Relaxed structures from a DFT study of W on Al's site in Al7BN8 (Cm)

They can include metastable forms and reference structures, such as a clean host or a free molecule. Learned potentials proposed many of the starting structures, and made any amorphous part.

A periodic cell (Al41B6N48W, charge +3), relaxed in r2SCAN:
96
Lattice="9.7657 0 0.0055 4.8829 -9.1373 0.0027 -0.0177 0 -10.5579" pbc="T T T"
Al 5.127 -0.011 -10.554
N 8.052 -9.135 -10.535
Al 9.861 -6.056 -10.521
N 12.928 -6.1 -10.542
N 8.02 -3.038 -10.541
Al 9.896 -3.045 -10.531
N 7.949 -6.038 -10.423
N 5.553 -7.624 -9.624
W 7.467 -7.575 -9.603
N 10.399 -7.591 -9.641
Al 12.289 -7.587 -9.642
Al 2.518 -4.606 -9.634
N 10.408 -4.568 -9.609
N 5.505 -4.539 -9.638
Al 7.371 -4.433 -9.554
Al 2.476 -1.551 -9.615
N 5.475 -1.552 -9.626
Al 7.367 -1.553 -9.638
N 10.379 -1.482 -9.623
N 8.056 -7.464 -7.891
Al 4.949 -4.579 -7.853
Al 9.795 -1.575 -7.854
Al 4.948 -7.627 -7.775
Al 9.975 -7.574 -7.841
N 12.825 -7.523 -7.806
N 3.051 -4.718 -7.793
Al 9.847 -4.542 -7.839
N 7.925 -4.356 -7.758
N 7.9 -1.644 -7.8
Al 4.957 -1.514 -7.839
N 3.003 -1.421 -7.751
N 10.408 -9.125 -6.998
N 5.557 -6.097 -6.999
N 10.625 -6.058 -6.998
B 12.234 -6.057 -6.964
Al 7.381 -5.956 -6.956
Al 2.491 -3.118 -6.951
N 5.693 -3.044 -7.015
B 7.337 -3.02 -6.983
N 10.426 -3.045 -6.974
N 0.835 -0.067 -6.986
Al 7.373 -0.016 -6.977
B 2.317 -0.396 -6.791
N 12.744 -6.101 -5.396
N 7.858 -3.029 -5.395
N 2.95 -0.084 -5.421
Al 4.869 -6.095 -5.277
N 8.017 -6.096 -5.265
Al 9.894 -6.093 -5.254
Al 5.003 -3.052 -5.26
Al 9.754 -3.051 -5.26
Al 4.875 -0.021 -5.285
N 7.996 -0.01 -5.254
N 3.128 -3.072 -5.239
Al 0.084 -0.031 -5.222
Al 7.351 -7.614 -4.459
N 10.348 -7.651 -4.367
Al 12.235 -7.656 -4.379
N 5.485 -7.608 -4.379
Al 2.481 -4.557 -4.359
N 5.493 -4.601 -4.371
Al 7.366 -4.579 -4.417
N 5.478 -1.506 -4.359
Al 7.356 -1.496 -4.361
N 10.368 -4.553 -4.347
Al 2.477 -1.62 -4.32
N 10.372 -1.562 -4.33
Al 4.919 -7.653 -2.614
Al 9.839 -7.595 -2.593
N 7.886 -7.462 -2.579
N 7.889 -4.745 -2.561
Al 9.839 -4.592 -2.58
Al 4.925 -4.528 -2.612
Al 4.958 -1.54 -2.584
Al 9.823 -1.527 -2.565
N 12.786 -7.754 -2.53
N 3.023 -4.444 -2.512
N 3.038 -1.649 -2.498
N 7.911 -1.405 -2.516
B 7.226 -6.093 -2.157
N 10.584 -9.134 -1.758
N 5.727 -6.099 -1.812
Al 2.486 -0.002 -1.765
B 7.338 -0.008 -1.759
N 5.543 -9.13 -1.708
N 10.416 -6.097 -1.7
Al 12.267 -6.102 -1.709
B 2.446 -3.062 -1.713
N 5.537 -3.053 -1.717
Al 7.369 -3.06 -1.702
N 10.58 -3.055 -1.726
N 2.989 -3.046 -0.111
N 7.863 0 -0.116
Al 5.038 -6.029 -0.039
Al 4.886 -3.041 -0.004
Al 9.737 -0.047 -0.021

A periodic cell (Al41B6N48W, charge +1), relaxed in r2SCAN:
96
Lattice="9.7657 0 0.0055 4.8829 -9.1373 0.0027 -0.0177 0 -10.5579" pbc="T T T"
Al 14.629 -9.136 -10.547
Al 9.77 -6.067 -10.55
N 12.889 -6.092 -10.526
N 8.029 -3.045 -10.534
Al 9.901 -3.034 -10.533
N 5.503 -7.58 -9.602
W 7.475 -7.57 -9.579
N 10.335 -7.59 -9.629
Al 12.245 -7.575 -9.63
Al 2.487 -4.599 -9.635
N 10.368 -4.584 -9.624
N 5.51 -4.537 -9.632
Al 7.396 -4.523 -9.618
N 5.511 -1.558 -9.626
Al 7.388 -1.566 -9.627
Al 2.497 -1.519 -9.635
N 10.387 -1.474 -9.628
Al 4.959 -4.575 -7.853
Al 4.957 -1.517 -7.85
Al 4.926 -7.6 -7.792
Al 9.865 -7.613 -7.826
N 12.794 -7.499 -7.795
N 3.038 -4.707 -7.796
Al 9.833 -4.547 -7.843
N 7.921 -4.4 -7.775
N 7.922 -1.649 -7.792
Al 9.831 -1.54 -7.842
N 3.033 -1.42 -7.794
N 7.909 -7.843 -7.672
N 5.556 -6.088 -6.989
Al 7.398 -6.055 -6.982
N 10.586 -6.081 -7.008
B 12.222 -6.077 -6.984
Al 2.503 -3.065 -6.972
N 5.707 -3.042 -7.011
B 7.342 -3.038 -6.987
N 10.431 -3.043 -6.982
N 0.811 -0.017 -7.001
N 5.54 -0.001 -6.99
Al 7.381 -0.013 -6.972
B 2.433 -0.084 -6.946
N 12.75 -6.094 -5.403
N 7.868 -3.038 -5.397
N 2.977 -0.036 -5.385
Al 4.886 -6.087 -5.268
N 8.025 -6.093 -5.261
Al 5.015 -3.045 -5.257
Al 9.766 -3.046 -5.265
Al 4.882 -0.008 -5.27
Al 9.899 -6.09 -5.247
N 3.14 -3.054 -5.25
Al 0.123 -0.011 -5.242
N 8.018 -0.003 -5.25
N 5.499 -7.593 -4.361
Al 7.378 -7.595 -4.392
N 10.382 -7.639 -4.359
Al 12.261 -7.649 -4.37
N 5.501 -4.591 -4.361
Al 7.38 -4.592 -4.384
Al 2.5 -4.542 -4.367
N 10.388 -4.546 -4.352
Al 2.496 -1.575 -4.355
N 5.503 -1.502 -4.354
Al 7.383 -1.494 -4.36
N 10.384 -1.552 -4.338
Al 4.957 -7.623 -2.588
Al 9.845 -7.6 -2.586
N 7.921 -7.496 -2.551
N 7.921 -4.691 -2.55
Al 9.844 -4.577 -2.58
Al 4.956 -4.546 -2.592
Al 4.969 -1.538 -2.582
Al 9.85 -1.51 -2.565
N 12.812 -7.744 -2.522
N 3.042 -4.442 -2.518
N 3.049 -1.657 -2.511
N 7.938 -1.389 -2.512
N 10.618 -9.135 -1.758
N 5.698 -6.086 -1.76
B 7.326 -6.081 -1.813
N 5.56 -9.124 -1.694
B 12.238 -9.136 -1.75
N 10.43 -6.091 -1.71
Al 12.273 -6.095 -1.704
B 2.465 -3.054 -1.722
N 5.554 -3.045 -1.713
Al 7.394 -3.047 -1.703
N 10.601 -3.044 -1.727
Al 2.514 -0.005 -1.74
N 7.859 -6.047 -0.268
N 12.75 -9.128 -0.097
N 2.998 -3.051 -0.113
Al 5.004 -6.034 -0.004
Al 4.904 -3.042 0.004
N 3.254 -0.024 -0.004
Al 5.138 -0.024 -0.001

A periodic cell (Al41B6N48W, charge +1, atomic moments summing to 1.7 μB), relaxed in r2SCAN:
96
Lattice="9.7657 0 0.0055 4.8829 -9.1373 0.0027 -0.0177 0 -10.5579" pbc="T T T"
Al 4.998 -6.077 -10.551
N 12.881 -6.108 -10.528
N 8.018 -3.027 -10.539
Al 9.89 -3.042 -10.538
N 5.505 -7.63 -9.637
W 7.56 -7.644 -9.631
N 10.264 -7.595 -9.632
Al 12.216 -7.58 -9.635
Al 2.492 -4.612 -9.64
N 10.376 -4.586 -9.627
N 5.481 -4.544 -9.634
Al 7.353 -4.481 -9.634
Al 2.47 -1.559 -9.631
N 5.504 -1.565 -9.628
Al 7.383 -1.555 -9.63
N 10.368 -1.491 -9.629
Al 4.943 -4.582 -7.854
Al 9.835 -4.555 -7.85
Al 4.954 -1.521 -7.853
Al 4.947 -7.609 -7.837
Al 9.87 -7.625 -7.796
N 12.787 -7.501 -7.807
N 3.03 -4.704 -7.798
N 7.915 -4.446 -7.799
N 7.92 -1.658 -7.794
Al 9.831 -1.538 -7.843
N 3.031 -1.401 -7.799
N 7.942 -7.761 -7.646
N 5.535 -6.093 -6.991
N 10.59 -6.083 -7.006
B 12.22 -6.082 -6.985
Al 2.497 -3.058 -6.978
N 5.703 -3.052 -7.017
B 7.332 -3.047 -6.991
N 10.424 -3.048 -6.99
N 0.819 -0.007 -7.006
N 5.549 -0.016 -6.984
Al 7.387 -0.016 -6.975
Al 7.368 -6.056 -6.933
B 2.437 -0.034 -6.937
N 12.743 -6.098 -5.4
N 7.861 -3.048 -5.404
N 2.975 -0.022 -5.378
Al 4.874 -6.096 -5.271
N 3.137 -3.055 -5.26
Al 5.012 -3.051 -5.26
Al 9.76 -3.048 -5.274
Al 4.878 -0.013 -5.268
N 8.018 -0.003 -5.252
N 8.021 -6.086 -5.231
Al 9.897 -6.089 -5.245
Al 0.123 -0.005 -5.249
Al 12.256 -7.652 -4.369
N 5.498 -7.593 -4.356
Al 7.376 -7.586 -4.366
N 10.375 -7.643 -4.359
N 5.492 -4.596 -4.36
Al 7.371 -4.59 -4.367
Al 2.496 -4.542 -4.372
N 10.383 -4.542 -4.356
Al 2.487 -1.578 -4.368
N 10.375 -1.553 -4.35
N 5.5 -1.507 -4.359
Al 7.378 -1.495 -4.369
Al 4.954 -7.624 -2.585
Al 9.839 -7.603 -2.585
Al 4.951 -4.551 -2.587
Al 9.841 -4.575 -2.586
Al 4.959 -1.544 -2.59
Al 9.836 -1.517 -2.576
N 12.806 -7.747 -2.523
N 7.919 -7.491 -2.516
N 7.919 -4.682 -2.537
N 3.038 -4.448 -2.524
N 3.04 -1.67 -2.532
N 7.925 -1.391 -2.52
B 7.324 -6.051 -1.77
Al 2.49 -0.025 -1.767
N 5.721 -0.001 -1.762
B 7.347 0.001 -1.753
N 5.702 -6.084 -1.75
N 10.434 -6.092 -1.725
Al 12.275 -6.098 -1.708
B 2.455 -3.063 -1.73
N 5.546 -3.046 -1.714
Al 7.385 -3.037 -1.704
N 10.593 -3.048 -1.734
N 0.659 0 -1.714
N 7.88 -5.974 -0.205
N 12.73 -9.125 -0.102
N 2.986 -3.069 -0.122
Al 9.788 -6.044 -0.021
Al 4.885 -3.05 -0.002
N 3.203 -0.116 -0.043
Al 5.105 -0.049 -0.012
Al 9.756 -0.006 0.001

A periodic cell (Al41B6N48W, charge -1, atomic moments summing to 1.6 μB), relaxed in r2SCAN:
96
Lattice="9.7657 0 0.0055 4.8829 -9.1373 0.0027 -0.0177 0 -10.5579" pbc="T T T"
Al -0.005 0.001 -10.556
Al 5.019 -6.094 -10.54
Al 9.724 -6.053 -10.54
N 12.886 -6.108 -10.528
Al 4.882 -3.061 -10.549
N 8.004 -3.071 -10.512
Al 9.873 -3.052 -10.528
N 5.485 -7.639 -9.641
N 10.304 -7.618 -9.635
Al 12.231 -7.59 -9.633
Al 2.496 -4.611 -9.638
N 5.488 -4.55 -9.634
Al 7.399 -4.631 -9.58
N 10.389 -4.58 -9.627
N 5.502 -1.565 -9.629
Al 7.381 -1.576 -9.627
Al 2.481 -1.52 -9.648
N 10.371 -1.502 -9.634
W 7.619 -7.514 -9.527
Al 4.972 -7.601 -7.858
Al 4.965 -4.576 -7.855
Al 9.79 -4.571 -7.862
Al 4.946 -1.508 -7.853
Al 9.824 -7.596 -7.808
N 12.798 -7.487 -7.794
N 3.042 -4.709 -7.794
N 7.922 -1.607 -7.793
Al 9.832 -1.54 -7.848
N 3.032 -1.446 -7.803
N 7.897 -4.293 -7.723
N 7.945 -7.882 -7.542
Al 7.411 -6.064 -7.098
Al 12.265 -9.126 -6.971
N 5.548 -6.088 -6.995
N 10.603 -6.078 -6.999
B 12.225 -6.084 -6.994
Al 2.491 -3.073 -6.984
N 10.418 -3.057 -6.989
N 5.689 -3.024 -7.005
B 7.342 -3.01 -6.985
N 0.81 -0.02 -6.997
N 5.547 0.001 -6.986
B 2.44 -0.045 -6.929
N 12.755 -6.097 -5.39
N 7.858 -3.01 -5.379
N 2.969 -0.06 -5.35
Al 4.89 -6.093 -5.287
N 8.011 -6.076 -5.301
Al 9.879 -6.087 -5.258
N 3.125 -3.061 -5.253
Al 9.752 -3.05 -5.275
Al 5.001 -3.04 -5.26
Al 0.118 -0.009 -5.25
Al 4.87 -0.007 -5.274
N 12.893 -9.134 -5.238
N 5.498 -7.593 -4.369
Al 7.382 -7.584 -4.413
N 10.376 -7.637 -4.361
Al 12.255 -7.642 -4.364
Al 2.494 -4.551 -4.369
N 5.488 -4.588 -4.37
Al 7.37 -4.586 -4.417
N 10.383 -4.547 -4.355
Al 2.48 -1.587 -4.348
N 10.367 -1.558 -4.343
N 5.492 -1.499 -4.348
Al 7.372 -1.486 -4.348
Al 4.96 -7.626 -2.592
Al 9.832 -7.601 -2.583
N 7.92 -7.509 -2.577
N 7.913 -4.67 -2.597
Al 4.952 -4.556 -2.592
Al 9.831 -4.588 -2.582
Al 4.952 -1.544 -2.576
Al 9.834 -1.521 -2.567
N 12.808 -7.748 -2.521
N 3.038 -4.453 -2.524
N 3.034 -1.678 -2.522
N 7.922 -1.399 -2.503
N 5.689 -6.086 -1.769
B 7.331 -6.048 -1.795
N 5.72 -0.003 -1.754
N 10.432 -6.097 -1.71
Al 12.27 -6.101 -1.697
B 2.457 -3.059 -1.717
N 5.546 -3.052 -1.714
Al 7.389 -3.067 -1.687
N 10.586 -3.054 -1.728
N 0.658 -0.002 -1.723
Al 2.497 -0.006 -1.741
B 7.347 -0.009 -1.732
N 7.884 -5.952 -0.358
N 2.995 -3.067 -0.123
N 7.864 -0.004 -0.11
N 3.191 -0.087 -0.046
Al 5.056 -0.044 -0.004

A periodic cell (Al41B6N48W, charge -3), relaxed in r2SCAN:
96
Lattice="9.7657 0 0.0055 4.8829 -9.1373 0.0027 -0.0177 0 -10.5579" pbc="T T T"
Al 4.899 -9.12 -10.544
Al 5.073 -6.12 -10.52
Al 9.702 -6.053 -10.535
N 12.915 -6.098 -10.533
Al 4.88 -3.051 -10.546
N 7.993 -3.08 -10.497
Al 9.858 -3.062 -10.521
N 5.505 -7.656 -9.654
Al 2.473 -1.488 -9.651
N 10.382 -7.629 -9.644
Al 12.268 -7.588 -9.633
Al 2.516 -4.607 -9.646
N 10.421 -4.572 -9.639
N 5.466 -4.538 -9.637
N 5.507 -1.555 -9.635
Al 7.385 -1.574 -9.633
N 10.366 -1.508 -9.641
W 7.85 -7.433 -9.511
Al 7.382 -4.71 -9.546
Al 5.029 -7.596 -7.895
Al 4.973 -4.572 -7.856
Al 9.747 -4.615 -7.895
Al 4.937 -1.493 -7.863
Al 9.832 -1.544 -7.856
Al 9.78 -7.583 -7.826
N 12.83 -7.467 -7.783
N 3.051 -4.71 -7.792
N 7.924 -1.571 -7.797
N 3.033 -1.473 -7.816
N 7.875 -4.221 -7.705
N 7.948 -7.921 -7.461
Al 7.403 -6.071 -7.221
N 10.437 -9.131 -6.99
Al 12.268 -9.094 -6.981
N 5.538 -6.08 -6.988
N 10.627 -6.082 -6.998
B 12.23 -6.09 -7.005
Al 2.481 -3.081 -6.997
N 10.407 -3.076 -7.004
N 5.674 -3.003 -7.003
B 7.342 -2.978 -6.991
N 0.798 -0.028 -6.991
B 2.43 -0.01 -6.904
N 12.76 -6.092 -5.371
N 7.851 -2.981 -5.377
Al 9.738 -9.133 -5.29
Al 4.891 -6.09 -5.292
N 7.998 -6.061 -5.346
Al 9.864 -6.085 -5.28
N 3.108 -3.063 -5.254
Al 9.745 -3.055 -5.291
Al 4.984 -3.027 -5.267
N 2.959 -0.077 -5.313
Al 0.11 -0.007 -5.254
N 12.884 -9.124 -5.234
Al 7.362 -4.576 -4.458
N 5.496 -7.593 -4.373
Al 7.384 -7.568 -4.438
N 10.369 -7.631 -4.366
Al 12.248 -7.632 -4.358
Al 2.487 -4.554 -4.363
N 5.479 -4.574 -4.378
N 10.379 -4.547 -4.36
N 5.482 -1.489 -4.35
Al 2.467 -1.594 -4.335
N 10.353 -1.564 -4.344
Al 7.362 -1.475 -4.342
N 7.908 -4.633 -2.651
Al 4.965 -7.622 -2.591
Al 9.826 -7.596 -2.58
N 7.922 -7.51 -2.605
Al 9.82 -4.592 -2.581
Al 4.949 -4.55 -2.594
Al 4.945 -1.534 -2.575
Al 9.826 -1.523 -2.564
N 12.814 -7.745 -2.524
N 3.039 -4.448 -2.524
N 3.028 -1.675 -2.52
N 7.916 -1.401 -2.5
N 5.681 -6.078 -1.781
B 7.33 -6.002 -1.798
N 5.719 -0.001 -1.756
Al 7.378 -9.12 -1.722
N 10.444 -6.096 -1.719
Al 12.278 -6.1 -1.687
Al 7.389 -3.078 -1.673
N 10.579 -3.053 -1.727
B 2.457 -3.044 -1.704
N 5.543 -3.044 -1.717
N 0.657 -0.004 -1.732
B 7.351 -0.011 -1.716
N 7.896 -5.864 -0.436
N 2.997 -3.053 -0.132
N 7.88 -0.013 -0.128
N 3.184 -0.084 -0.049
Al 5.045 -0.024 0.003

A periodic cell (Al41B6N48W, charge -3, atomic moments summing to 1.7 μB), relaxed in r2SCAN:
96
Lattice="9.7657 0 0.0055 4.8829 -9.1373 0.0027 -0.0177 0 -10.5579" pbc="T T T"
Al 4.907 -9.12 -10.54
Al 5.058 -6.103 -10.523
N 12.899 -6.112 -10.53
Al 9.723 -6.028 -10.548
N 7.996 -3.083 -10.5
Al 9.864 -3.056 -10.518
Al 4.874 -3.046 -10.545
Al 4.985 -0.034 -10.55
N 5.489 -7.638 -9.635
N 10.319 -7.617 -9.64
Al 12.235 -7.591 -9.628
Al 2.518 -4.61 -9.639
N 10.424 -4.565 -9.635
N 5.454 -4.529 -9.636
N 5.506 -1.554 -9.625
Al 7.382 -1.58 -9.628
Al 2.48 -1.49 -9.643
N 10.363 -1.505 -9.63
W 7.76 -7.374 -9.481
Al 7.381 -4.722 -9.544
Al 5.017 -7.602 -7.867
Al 9.73 -4.63 -7.895
Al 4.934 -1.499 -7.854
Al 9.78 -7.582 -7.798
N 12.813 -7.484 -7.786
N 3.051 -4.723 -7.786
Al 4.977 -4.576 -7.85
N 7.921 -1.576 -7.792
Al 9.829 -1.555 -7.846
N 3.031 -1.493 -7.798
N 7.868 -4.22 -7.696
N 7.949 -7.976 -7.459
Al 7.405 -6.087 -7.215
N 10.435 -9.135 -6.977
Al 12.266 -9.108 -6.969
N 5.531 -6.084 -6.975
N 10.629 -6.087 -6.988
B 12.232 -6.093 -6.999
Al 2.476 -3.101 -6.99
N 10.402 -3.091 -7.001
N 5.672 -3.004 -6.995
B 7.337 -2.978 -6.984
N 0.801 -0.047 -6.981
B 2.451 -0.069 -6.898
N 12.761 -6.103 -5.367
N 7.852 -2.984 -5.374
Al 4.89 -6.095 -5.282
N 8.005 -6.072 -5.338
Al 9.869 -6.09 -5.271
N 3.11 -3.073 -5.25
Al 9.743 -3.061 -5.288
Al 4.985 -3.034 -5.26
N 2.964 -0.099 -5.3
Al 4.858 -0.008 -5.275
N 12.887 -9.132 -5.226
Al 0.112 -0.017 -5.248
Al 7.364 -4.579 -4.464
N 5.499 -7.6 -4.371
Al 7.387 -7.585 -4.443
N 10.374 -7.638 -4.361
Al 12.252 -7.64 -4.354
Al 2.491 -4.562 -4.362
N 5.482 -4.581 -4.373
N 10.383 -4.551 -4.359
Al 2.466 -1.608 -4.327
N 10.352 -1.572 -4.338
N 5.487 -1.498 -4.338
Al 7.366 -1.483 -4.333
N 7.911 -4.632 -2.662
Al 4.967 -7.621 -2.591
Al 9.826 -7.599 -2.58
N 7.924 -7.509 -2.615
Al 4.954 -4.552 -2.591
Al 9.822 -4.587 -2.586
Al 4.941 -1.537 -2.565
Al 9.828 -1.521 -2.558
N 12.815 -7.746 -2.519
N 3.043 -4.456 -2.525
N 3.025 -1.692 -2.522
N 7.917 -1.399 -2.491
N 5.689 -6.079 -1.783
B 7.354 -6.021 -1.835
Al 7.382 -9.123 -1.723
N 10.45 -6.093 -1.728
Al 12.282 -6.101 -1.692
Al 7.391 -3.08 -1.676
N 10.578 -3.054 -1.726
B 2.46 -3.049 -1.701
N 5.545 -3.046 -1.713
N 0.656 0 -1.731
N 5.718 0 -1.744
B 7.348 -0.012 -1.706
N 7.926 -5.894 -0.475
N 2.994 -3.07 -0.131
N 3.178 -0.144 -0.078
N 7.878 -0.006 -0.114

A periodic cell (Al41B6N48W, charge -2, atomic moments summing to 0.9 μB), relaxed in r2SCAN:
96
Lattice="9.7657 0 0.0055 4.8829 -9.1373 0.0027 -0.0177 0 -10.5579" pbc="T T T"
Al 4.897 -9.124 -10.55
Al 4.882 -3.054 -10.551
Al 5.045 -6.105 -10.525
N 12.894 -6.105 -10.532
Al 9.732 -6.035 -10.543
N 7.994 -3.093 -10.503
Al 9.862 -3.054 -10.526
Al 2.475 -1.496 -9.659
N 5.49 -7.644 -9.64
N 10.316 -7.619 -9.642
Al 12.242 -7.589 -9.636
Al 2.511 -4.604 -9.643
N 10.411 -4.567 -9.632
N 5.468 -4.538 -9.637
N 5.501 -1.556 -9.631
Al 7.383 -1.583 -9.631
N 10.364 -1.504 -9.638
W 7.746 -7.446 -9.476
Al 7.386 -4.709 -9.542
Al 4.996 -7.586 -7.874
Al 4.968 -4.565 -7.855
Al 9.76 -4.583 -7.88
Al 4.94 -1.494 -7.857
Al 9.832 -1.535 -7.853
Al 9.831 -7.576 -7.804
N 12.804 -7.473 -7.792
N 3.046 -4.705 -7.793
N 7.924 -1.574 -7.795
N 3.029 -1.459 -7.808
N 7.885 -4.221 -7.702
N 7.97 -7.938 -7.54
Al 7.398 -6.032 -7.195
N 10.438 -9.128 -6.981
Al 12.27 -9.106 -6.972
N 5.534 -6.074 -6.985
N 10.621 -6.067 -6.997
B 12.231 -6.076 -7.001
Al 2.484 -3.076 -6.991
N 10.412 -3.06 -6.997
N 5.679 -3.002 -7.001
B 7.343 -2.974 -6.984
N 0.81 -0.018 -6.995
B 2.44 -0.052 -6.926
N 12.758 -6.091 -5.379
N 7.855 -2.987 -5.372
Al 4.889 -6.085 -5.287
N 8.005 -6.072 -5.349
Al 9.872 -6.08 -5.272
N 3.119 -3.059 -5.256
Al 4.995 -3.03 -5.262
Al 9.748 -3.046 -5.284
N 2.967 -0.07 -5.344
Al 0.116 -0.003 -5.253
Al 4.866 0 -5.278
N 12.892 -9.125 -5.233
N 5.5 -7.588 -4.374
Al 7.384 -7.576 -4.44
N 10.375 -7.629 -4.367
Al 12.254 -7.632 -4.36
N 5.488 -4.578 -4.373
Al 7.37 -4.582 -4.447
Al 2.492 -4.548 -4.368
N 10.381 -4.542 -4.361
Al 2.475 -1.588 -4.346
N 10.362 -1.556 -4.345
N 5.489 -1.49 -4.347
Al 7.37 -1.476 -4.34
Al 4.964 -7.619 -2.594
Al 9.83 -7.596 -2.587
N 7.923 -7.509 -2.608
N 7.914 -4.658 -2.63
Al 4.956 -4.552 -2.592
Al 9.828 -4.585 -2.587
Al 4.948 -1.538 -2.575
Al 9.829 -1.518 -2.567
N 12.813 -7.742 -2.523
N 3.042 -4.449 -2.527
N 3.031 -1.677 -2.529
N 7.919 -1.399 -2.497
N 10.6 -9.136 -1.751
N 5.691 -6.081 -1.774
B 7.343 -6.04 -1.81
N 5.537 -9.136 -1.731
Al 7.376 -9.131 -1.74
N 10.444 -6.092 -1.721
Al 12.279 -6.096 -1.698
Al 7.391 -3.078 -1.681
N 10.582 -3.05 -1.73
B 2.46 -3.047 -1.713
N 5.547 -3.046 -1.718
B 7.349 -0.01 -1.717
N 7.917 -5.949 -0.415
N 2.997 -3.057 -0.133
N 3.171 -0.091 -0.069
N 7.871 -0.007 -0.118
Al 5.028 -0.039 -0.005

A periodic cell (Al41B6N48W, charge -2, atomic moments summing to 2.5 μB), relaxed in r2SCAN:
96
Lattice="9.7657 0 0.0055 4.8829 -9.1373 0.0027 -0.0177 0 -10.5579" pbc="T T T"
Al 4.888 -9.117 -10.55
Al 5.03 -6.084 -10.549
N 12.887 -6.097 -10.534
N 8.009 -3.059 -10.517
Al 4.88 -3.046 -10.549
Al 9.879 -3.04 -10.527
N 5.463 -7.619 -9.639
N 10.301 -7.6 -9.637
Al 12.23 -7.577 -9.631
Al 2.499 -4.601 -9.643
Al 7.41 -4.647 -9.592
N 10.396 -4.569 -9.636
N 5.488 -4.537 -9.642
N 5.512 -1.553 -9.629
Al 7.386 -1.566 -9.633
Al 2.492 -1.476 -9.639
N 10.373 -1.489 -9.635
W 7.608 -7.432 -9.513
Al 4.989 -7.608 -7.857
Al 4.979 -4.577 -7.86
Al 9.763 -4.592 -7.879
Al 4.944 -1.504 -7.856
Al 9.834 -1.543 -7.851
Al 9.787 -7.599 -7.807
N 12.804 -7.482 -7.791
N 3.049 -4.716 -7.796
N 7.925 -1.59 -7.799
N 3.038 -1.47 -7.794
N 7.88 -4.262 -7.72
N 7.939 -7.948 -7.488
Al 7.429 -6.093 -7.141
Al 12.266 -9.116 -6.973
N 5.553 -6.088 -6.996
N 10.609 -6.082 -7.002
B 12.227 -6.088 -7.003
Al 2.488 -3.085 -6.989
N 10.413 -3.071 -7
N 5.683 -3.015 -7.005
B 7.342 -2.996 -6.992
N 0.806 -0.036 -6.987
N 5.551 0 -6.984
B 2.456 -0.064 -6.908
N 12.762 -6.096 -5.387
N 7.859 -2.994 -5.387
Al 4.896 -6.091 -5.294
N 8.012 -6.071 -5.317
Al 9.879 -6.086 -5.267
N 3.12 -3.064 -5.254
Al 9.752 -3.052 -5.285
Al 4.995 -3.032 -5.265
N 2.97 -0.083 -5.31
Al 0.118 -0.012 -5.25
Al 4.865 -0.007 -5.274
N 12.893 -9.13 -5.236
N 5.501 -7.593 -4.376
Al 7.388 -7.585 -4.429
N 10.38 -7.635 -4.365
Al 12.258 -7.637 -4.363
Al 2.498 -4.553 -4.37
N 5.488 -4.581 -4.381
Al 7.37 -4.575 -4.449
N 10.389 -4.546 -4.363
Al 2.475 -1.597 -4.331
N 10.36 -1.564 -4.341
N 5.495 -1.498 -4.345
Al 7.374 -1.481 -4.345
Al 4.967 -7.616 -2.597
Al 9.832 -7.593 -2.587
N 7.926 -7.493 -2.602
N 7.917 -4.631 -2.645
Al 9.829 -4.576 -2.592
Al 4.956 -4.544 -2.6
Al 4.947 -1.532 -2.572
Al 9.837 -1.511 -2.563
N 12.815 -7.737 -2.525
N 3.045 -4.447 -2.528
N 3.031 -1.677 -2.517
N 7.924 -1.387 -2.501
N 5.688 -6.072 -1.788
B 7.349 -6.024 -1.832
N 5.546 -9.127 -1.723
Al 7.391 -9.113 -1.721
N 10.606 -9.13 -1.749
N 10.441 -6.086 -1.726
Al 12.276 -6.091 -1.701
Al 7.394 -3.061 -1.692
B 2.464 -3.041 -1.708
N 5.548 -3.041 -1.716
N 10.587 -3.046 -1.73
B 7.35 -0.001 -1.723
N 7.897 -5.911 -0.44
N 12.752 -9.129 -0.113
N 2.995 -3.061 -0.124
N 3.207 -0.109 -0.064
Al 9.731 -6.037 -0.001
Al 5.037 -0.031 0.001
